Relaxed crystal structures

HfZrN (Cmmm), relaxed in r2SCAN:
{"group": "Cmmm", "cell": {"a": 7.664, "b": 7.527, "c": 3.276}, "sites": [["Hf", "4i", 0, 0.2958, 0], ["Zr", "4h", 0.2041, 0, 0.5], ["N", "2a", 0, 0, 0], ["N", "2c", 0.5, 0, 0.5]]}

AcHf2N3 (P-3m1), relaxed in r2SCAN:
{"group": "P-3m1", "cell": {"a": 3.324, "c": 8.8}, "sites": [["Ac", "1a", 0, 0, 0], ["Hf", "2d", "1/3", "2/3", 0.6541], ["N", "2d", "1/3", "2/3", 0.2262], ["N", "1b", 0, 0, 0.5]]}

ScHf2N3 (C2/m), relaxed in r2SCAN:
{"group": "C2/m", "cell": {"a": 5.525, "b": 9.572, "c": 5.53, "beta": 109.49}, "sites": [["Sc", "4g", 0, 0.167, 0], ["Hf", "2b", 0, 0.5, 0], ["Hf", "2c", 0, 0, 0.5], ["Hf", "4h", 0, 0.6688, 0.5], ["N", "4i", 0.2527, 0, 0.2536], ["N", "8j", 0.2498, 0.3339, 0.251]]}
